Relaxed structures: R-3m Bi2Te3(0001) on P42/mnm MgF2(100)

4 cells of Bi2Te3(0001) on 5 of MgF2(100), with [1-210] along [010]; the film is strained by +4.4% and −0.6% in the plane and −2.2% along its normal. The learned potential PET-MAD placed the film on the substrate, for up to three pairs of terminations. DFT then relaxed up to 6 Å on each side of the interface, with the rest of the substrate held and the rest of the film rigid, and the same atoms of each slab alone.

The interface (24 Bi, 80 F, 40 Mg and 36 Te atoms), relaxed in r2SCAN+rVV10:
180
Lattice="0 4.5863 0 -15.1333 0 0 0 0 64" pbc="T T F"
F -12.108 1.638 7.473
F -9.081 1.638 7.473
F -6.054 1.638 7.473
F -3.028 1.638 7.473
F -0.001 1.638 7.473
Mg -13.621 2.237 8.455
Mg -10.594 2.237 8.455
Mg -7.567 2.237 8.455
Mg -4.541 2.237 8.455
Mg -1.514 2.237 8.455
F -12.107 3.308 9.302
F -9.08 3.308 9.302
F -6.054 3.308 9.302
F -3.027 3.308 9.302
F 0 3.308 9.302
F -13.621 0.953 9.915
F -10.594 0.953 9.915
F -7.567 0.953 9.915
F -4.541 0.953 9.915
F -1.514 0.953 9.915
Mg -12.107 0.003 10.793
Mg -9.081 0.003 10.793
Mg -6.054 0.003 10.793
Mg -3.027 0.003 10.793
Mg -0.001 0.003 10.793
F -13.62 3.659 11.681
F -10.594 3.659 11.681
F -7.567 3.659 11.681
F -4.54 3.659 11.681
F -1.514 3.659 11.681
F -12.107 1.375 12.202
F -9.08 1.375 12.202
F -6.053 1.375 12.202
F -3.027 1.375 12.202
F 0 1.375 12.202
Mg -13.62 2.293 13.102
Mg -10.593 2.293 13.102
Mg -7.567 2.293 13.102
Mg -4.54 2.293 13.102
Mg -1.513 2.293 13.102
F -12.107 3.198 14.007
F -9.08 3.198 14.007
F -6.053 3.198 14.007
F -3.027 3.198 14.007
F 0 3.198 14.007
F -13.62 0.905 14.491
F -10.593 0.905 14.491
F -7.567 0.905 14.491
F -4.54 0.905 14.491
F -1.513 0.905 14.491
Mg -12.107 0 15.396
Mg -9.08 0 15.396
Mg -6.053 0 15.396
Mg -3.027 0 15.396
Mg 0 0 15.396
F -13.62 3.682 16.3
F -10.593 3.682 16.3
F -7.567 3.682 16.3
F -4.54 3.682 16.3
F -1.513 3.682 16.3
F -12.107 1.388 16.784
F -9.08 1.388 16.784
F -6.053 1.388 16.784
F -3.027 1.388 16.784
F 0 1.388 16.784
Mg -13.62 2.293 17.689
Mg -10.593 2.293 17.689
Mg -7.567 2.293 17.689
Mg -4.54 2.293 17.689
Mg -1.513 2.293 17.689
F -12.107 3.198 18.594
F -9.08 3.198 18.594
F -6.053 3.198 18.594
F -3.027 3.198 18.594
F 0 3.198 18.594
F -13.62 0.905 19.077
F -10.593 0.905 19.077
F -7.567 0.905 19.077
F -4.54 0.905 19.077
F -1.513 0.905 19.077
Mg -12.107 0 19.982
Mg -9.08 0 19.982
Mg -6.053 0 19.982
Mg -3.027 0 19.982
Mg 0 0 19.982
F -13.62 3.661 20.877
F -10.59 3.662 20.873
F -7.567 3.663 20.884
F -4.54 3.663 20.884
F -1.516 3.662 20.873
F -15.13 1.358 21.417
F -12.11 1.358 21.417
F -9.073 1.362 21.417
F -6.053 1.361 21.423
F -3.033 1.362 21.417
Mg -13.62 2.304 22.306
Mg -10.589 2.297 22.291
Mg -7.566 2.3 22.313
Mg -4.541 2.3 22.313
Mg -1.517 2.297 22.289
F -12.092 3.262 23.142
F -0.015 3.262 23.141
F -9.086 3.255 23.175
F -6.054 3.258 23.172
F -3.02 3.255 23.172
F -13.62 1.039 23.818
F -10.594 1.023 23.786
F -7.564 1.026 23.819
F -4.542 1.027 23.819
F -1.513 1.023 23.784
Mg -12.108 4.528 24.609
Mg -9.086 4.54 24.637
Mg -6.053 4.519 24.65
Mg -3.02 4.54 24.634
Mg 0.001 4.528 24.608
F -13.621 3.758 25.462
F -7.581 3.863 25.579
F -4.524 3.856 25.573
F -10.607 3.952 25.618
F -1.5 3.952 25.617
Te -9.801 2.223 28.51
Te -2.255 2.221 28.512
Te -13.605 4.572 28.57
Te -6.035 4.561 28.55
Bi -14.827 2.236 30.22
Bi -7.255 2.229 30.207
Bi -11.019 4.554 30.184
Bi -3.466 4.554 30.18
Te -12.242 2.231 32.203
Te -4.676 2.228 32.215
Te -8.462 4.554 32.218
Te -0.897 4.559 32.225
Bi -9.658 2.247 34.221
Bi -2.092 2.247 34.221
Bi -13.442 4.54 34.221
Bi -5.875 4.54 34.221
Te -14.673 2.246 35.893
Te -7.106 2.246 35.893
Te -10.889 4.539 35.893
Te -3.323 4.539 35.893
Te -12.251 2.248 38.846
Te -4.684 2.248 38.846
Te -8.468 4.541 38.846
Te -0.901 4.541 38.846
Bi -9.694 2.248 40.516
Bi -2.127 2.248 40.516
Bi -13.477 4.541 40.516
Bi -5.911 4.541 40.516
Te -14.722 2.247 42.516
Te -7.155 2.247 42.516
Te -10.938 4.54 42.516
Te -3.372 4.54 42.516
Bi -12.181 2.247 44.514
Bi -4.614 2.247 44.514
Bi -8.397 4.54 44.514
Bi -0.83 4.54 44.514
Te -9.628 2.246 46.187
Te -2.062 2.246 46.187
Te -13.412 4.539 46.187
Te -5.845 4.539 46.187
Te -14.773 2.248 49.14
Te -7.207 2.248 49.14
Te -10.99 4.541 49.14
Te -3.423 4.541 49.14
Bi -12.216 2.248 50.81
Bi -4.65 2.248 50.81
Bi -8.433 4.541 50.81
Bi -0.866 4.541 50.81
Te -9.632 2.251 52.806
Te -2.065 2.251 52.806
Te -13.415 4.544 52.806
Te -5.848 4.544 52.806
Bi -14.624 2.249 54.836
Bi -7.057 2.249 54.836
Bi -10.841 4.543 54.836
Bi -3.274 4.543 54.836
Te -12.056 2.251 56.499
Te -4.49 2.251 56.499
Te -8.273 4.544 56.499
Te -0.707 4.544 56.499

The strained slab of R-3m Bi2Te3(0001) alone (24 Bi and 36 Te atoms), relaxed in r2SCAN+rVV10:
60
Lattice="0 4.5863 0 -15.1333 0 0 0 0 43.2" pbc="T T F"
Te -9.81 2.23 7.621
Te -2.244 2.23 7.618
Te -13.594 4.523 7.621
Te -6.027 4.523 7.618
Bi -14.813 2.231 9.281
Bi -7.244 2.23 9.281
Bi -11.029 4.524 9.282
Bi -3.463 4.524 9.281
Te -12.241 2.229 11.29
Te -4.674 2.229 11.291
Te -8.457 4.522 11.291
Te -0.891 4.522 11.291
Bi -9.653 2.229 13.302
Bi -2.086 2.229 13.302
Bi -13.436 4.522 13.302
Bi -5.87 4.522 13.302
Te -14.667 2.228 14.974
Te -7.101 2.228 14.974
Te -10.884 4.521 14.974
Te -3.317 4.521 14.974
Te -12.246 2.23 17.927
Te -4.679 2.23 17.927
Te -8.462 4.523 17.927
Te -0.896 4.523 17.927
Bi -9.689 2.23 19.598
Bi -2.122 2.23 19.598
Bi -13.472 4.523 19.598
Bi -5.905 4.523 19.598
Te -14.716 2.229 21.597
Te -7.15 2.229 21.597
Te -10.933 4.522 21.597
Te -3.366 4.522 21.597
Bi -12.175 2.229 23.596
Bi -4.608 2.229 23.596
Bi -8.392 4.522 23.596
Bi -0.825 4.522 23.596
Te -9.623 2.228 25.268
Te -2.056 2.228 25.268
Te -13.406 4.521 25.268
Te -5.839 4.521 25.268
Te -14.768 2.23 28.221
Te -7.201 2.23 28.221
Te -10.985 4.523 28.221
Te -3.418 4.523 28.221
Bi -12.211 2.23 29.891
Bi -4.644 2.23 29.891
Bi -8.428 4.523 29.891
Bi -0.861 4.523 29.891
Te -9.626 2.233 31.887
Te -2.06 2.233 31.887
Te -13.41 4.526 31.887
Te -5.843 4.526 31.887
Bi -14.619 2.231 33.917
Bi -7.052 2.231 33.917
Bi -10.835 4.524 33.917
Bi -3.269 4.524 33.917
Te -12.051 2.233 35.581
Te -4.484 2.233 35.581
Te -8.268 4.526 35.581
Te -0.701 4.526 35.581
